Relaxed structures from a DFT study of atomic C adsorbed on Co/Si-terminated CoSi2(110)

They can include metastable forms and reference structures, such as a clean host or a free molecule. Learned potentials proposed many of the starting structures, and made any amorphous part.

A slab (1 C, 30 Co and 60 Si atoms), relaxed in rev-vdW-DF2 with the first 54 atoms held:
91
Lattice="11.3475 0 0 -3.7825 10.6985 0 0 0 22.5" pbc="T T F"
Co 0 0 6
Si 6.935 0.446 6
Si 9.456 1.337 6
Co 5.043 1.783 6
Si 0.63 2.229 6
Si 3.152 3.12 6
Co -1.261 3.566 6
Si 5.674 4.012 6
Si 8.195 4.904 6
Co 3.783 5.349 6
Si -0.63 5.795 6
Si 1.891 6.687 6
Co -2.522 7.132 6
Si 4.413 7.578 6
Si 6.935 8.47 6
Co 2.522 8.915 6
Si -1.891 9.361 6
Si 0.63 10.253 6
Si 1.261 0.446 7.891
Co 8.195 0.892 7.891
Si 3.783 1.337 7.891
Si 6.304 2.229 7.891
Co 1.891 2.675 7.891
Si 8.826 3.12 7.891
Si 0 4.012 7.891
Co 6.935 4.458 7.891
Si 2.522 4.904 7.891
Si 5.043 5.795 7.891
Co 0.63 6.241 7.891
Si 7.565 6.687 7.891
Si -1.261 7.578 7.891
Co 5.674 8.024 7.891
Si 1.261 8.47 7.891
Si 3.782 9.361 7.891
Co -0.63 9.807 7.891
Si 6.304 10.253 7.891
Co 0 0 9.783
Si 6.935 0.446 9.783
Si 9.456 1.337 9.783
Co 5.043 1.783 9.783
Si 0.63 2.229 9.783
Si 3.152 3.12 9.783
Co -1.261 3.566 9.783
Si 5.674 4.012 9.783
Si 8.195 4.904 9.783
Co 3.783 5.349 9.783
Si -0.63 5.795 9.783
Si 1.891 6.687 9.783
Co -2.522 7.132 9.783
Si 4.413 7.578 9.783
Si 6.935 8.47 9.783
Co 2.522 8.915 9.783
Si -1.891 9.361 9.783
Si 0.63 10.253 9.783
Co 8.199 0.879 11.641
Co 1.887 2.687 11.642
Co 6.932 4.463 11.642
Co 0.62 6.232 11.616
Co 5.684 8.032 11.615
Co -0.628 9.802 11.643
Si 1.26 0.451 11.702
Si 3.784 1.342 11.684
Si 6.302 2.224 11.683
Si 8.826 3.115 11.702
Si -0.034 4.011 11.72
Si 2.523 4.911 11.69
Si 5.04 5.807 11.687
Si 7.578 6.7 11.71
Si -1.274 7.565 11.711
Si 1.264 8.457 11.687
Si 3.782 9.354 11.69
Si 6.338 10.254 11.72
Si 6.911 0.394 13.525
Si 9.425 1.308 13.544
Co 5.044 1.783 13.534
Si 0.659 2.257 13.544
Si 3.179 3.172 13.524
Si 5.615 4.034 13.52
Si 8.151 4.889 13.549
Si -1.848 9.376 13.549
Si 0.69 10.231 13.519
Co 0.031 0.03 13.588
Co 10.054 3.536 13.588
Co 3.751 5.452 13.589
Si -0.664 5.769 13.625
Si 1.57 6.569 13.616
Co -2.522 7.132 13.574
Si 4.734 7.698 13.616
Si 6.968 8.495 13.625
Co 2.554 8.813 13.588
C 3.152 7.132 14.293

A slab (1 C, 30 Co and 60 Si atoms), relaxed in rev-vdW-DF2 with the first 54 atoms held:
91
Lattice="11.3475 0 0 -3.7825 10.6985 0 0 0 22.5" pbc="T T F"
Co 0 0 6
Si 6.935 0.446 6
Si 9.456 1.337 6
Co 5.043 1.783 6
Si 0.63 2.229 6
Si 3.152 3.12 6
Co -1.261 3.566 6
Si 5.674 4.012 6
Si 8.195 4.904 6
Co 3.783 5.349 6
Si -0.63 5.795 6
Si 1.891 6.687 6
Co -2.522 7.132 6
Si 4.413 7.578 6
Si 6.935 8.47 6
Co 2.522 8.915 6
Si -1.891 9.361 6
Si 0.63 10.253 6
Si 1.261 0.446 7.891
Co 8.195 0.892 7.891
Si 3.783 1.337 7.891
Si 6.304 2.229 7.891
Co 1.891 2.675 7.891
Si 8.826 3.12 7.891
Si 0 4.012 7.891
Co 6.935 4.458 7.891
Si 2.522 4.904 7.891
Si 5.043 5.795 7.891
Co 0.63 6.241 7.891
Si 7.565 6.687 7.891
Si -1.261 7.578 7.891
Co 5.674 8.024 7.891
Si 1.261 8.47 7.891
Si 3.782 9.361 7.891
Co -0.63 9.807 7.891
Si 6.304 10.253 7.891
Co 0 0 9.783
Si 6.935 0.446 9.783
Si 9.456 1.337 9.783
Co 5.043 1.783 9.783
Si 0.63 2.229 9.783
Si 3.152 3.12 9.783
Co -1.261 3.566 9.783
Si 5.674 4.012 9.783
Si 8.195 4.904 9.783
Co 3.783 5.349 9.783
Si -0.63 5.795 9.783
Si 1.891 6.687 9.783
Co -2.522 7.132 9.783
Si 4.413 7.578 9.783
Si 6.935 8.47 9.783
Co 2.522 8.915 9.783
Si -1.891 9.361 9.783
Si 0.63 10.253 9.783
Si 0.109 4.02 11.483
Co 8.208 0.905 11.627
Co 1.928 2.677 11.627
Co 6.946 4.481 11.613
Co 5.666 8.032 11.629
Si 1.24 0.48 11.681
Si 3.808 1.351 11.715
Si 6.292 2.243 11.713
Si 8.791 3.127 11.672
Si 2.571 4.924 11.72
Si 5.05 5.794 11.702
Co 0.615 6.224 11.734
Si 7.571 6.698 11.685
Si -1.274 7.583 11.678
Si 1.278 8.47 11.703
Si 3.773 9.38 11.701
Co -0.641 9.815 11.666
Si 6.303 10.266 11.676
Co 11.289 0.119 13.536
Co -0.56 4.191 13.533
Si 4.448 7.61 13.541
Si 6.945 8.53 13.54
Si -2.003 9.383 13.493
Si 0.644 10.283 13.5
Si 6.979 0.496 13.563
Co 5.046 1.805 13.589
Si 3.123 3.128 13.572
C 9.196 3.275 13.647
Si 5.746 4.041 13.576
Co 3.836 5.359 13.576
Si 1.961 6.711 13.598
Co 8.819 7.112 13.559
Co 2.54 8.966 13.574
Si 9.325 1.389 13.691
Si 0.73 2.295 13.679
Si 8.096 4.825 13.697
Si -0.419 6.396 13.898

A slab (30 Co and 60 Si atoms), relaxed in rev-vdW-DF2 with the first 54 atoms held:
90
Lattice="11.3475 0 0 -3.7825 10.6985 0 0 0 20" pbc="T T F"
Co 0 0 6
Si 6.935 0.446 6
Si 9.456 1.337 6
Co 5.043 1.783 6
Si 0.63 2.229 6
Si 3.152 3.12 6
Co -1.261 3.566 6
Si 5.674 4.012 6
Si 8.195 4.904 6
Co 3.783 5.349 6
Si -0.63 5.795 6
Si 1.891 6.687 6
Co -2.522 7.132 6
Si 4.413 7.578 6
Si 6.935 8.47 6
Co 2.522 8.915 6
Si -1.891 9.361 6
Si 0.63 10.253 6
Si 1.261 0.446 7.891
Co 8.195 0.892 7.891
Si 3.783 1.337 7.891
Si 6.304 2.229 7.891
Co 1.891 2.675 7.891
Si 8.826 3.12 7.891
Si 0 4.012 7.891
Co 6.935 4.458 7.891
Si 2.522 4.904 7.891
Si 5.043 5.795 7.891
Co 0.63 6.241 7.891
Si 7.565 6.687 7.891
Si -1.261 7.578 7.891
Co 5.674 8.024 7.891
Si 1.261 8.47 7.891
Si 3.782 9.361 7.891
Co -0.63 9.807 7.891
Si 6.304 10.253 7.891
Co 0 0 9.783
Si 6.935 0.446 9.783
Si 9.456 1.337 9.783
Co 5.043 1.783 9.783
Si 0.63 2.229 9.783
Si 3.152 3.12 9.783
Co -1.261 3.566 9.783
Si 5.674 4.012 9.783
Si 8.195 4.904 9.783
Co 3.783 5.349 9.783
Si -0.63 5.795 9.783
Si 1.891 6.687 9.783
Co -2.522 7.132 9.783
Si 4.413 7.578 9.783
Si 6.935 8.47 9.783
Co 2.522 8.915 9.783
Si -1.891 9.361 9.783
Si 0.63 10.253 9.783
Co 8.195 0.892 11.643
Co 1.891 2.675 11.642
Co 6.935 4.457 11.643
Co 0.63 6.241 11.646
Co 5.674 8.024 11.646
Co -0.631 9.808 11.641
Si 1.251 0.443 11.695
Si 3.792 1.34 11.695
Si 6.294 2.226 11.695
Si 8.836 3.123 11.695
Si -0.009 4.009 11.694
Si 2.531 4.905 11.694
Si 5.035 5.792 11.694
Si 7.575 6.689 11.694
Si -1.271 7.577 11.694
Si 1.269 8.474 11.694
Si 3.773 9.359 11.694
Si 6.314 10.256 11.694
Si 6.938 0.45 13.532
Si 9.453 1.333 13.532
Si 0.637 2.234 13.534
Si 3.145 3.116 13.534
Si 5.679 4.015 13.532
Si 8.191 4.9 13.533
Si -0.63 5.797 13.53
Si 1.892 6.684 13.53
Si 4.412 7.58 13.53
Si 6.934 8.469 13.53
Si -1.884 9.366 13.535
Si 0.622 10.249 13.535
Co 0 0.001 13.567
Co 5.043 1.783 13.568
Co -1.26 3.565 13.567
Co 3.783 5.347 13.566
Co -2.522 7.133 13.567
Co 2.521 8.917 13.567
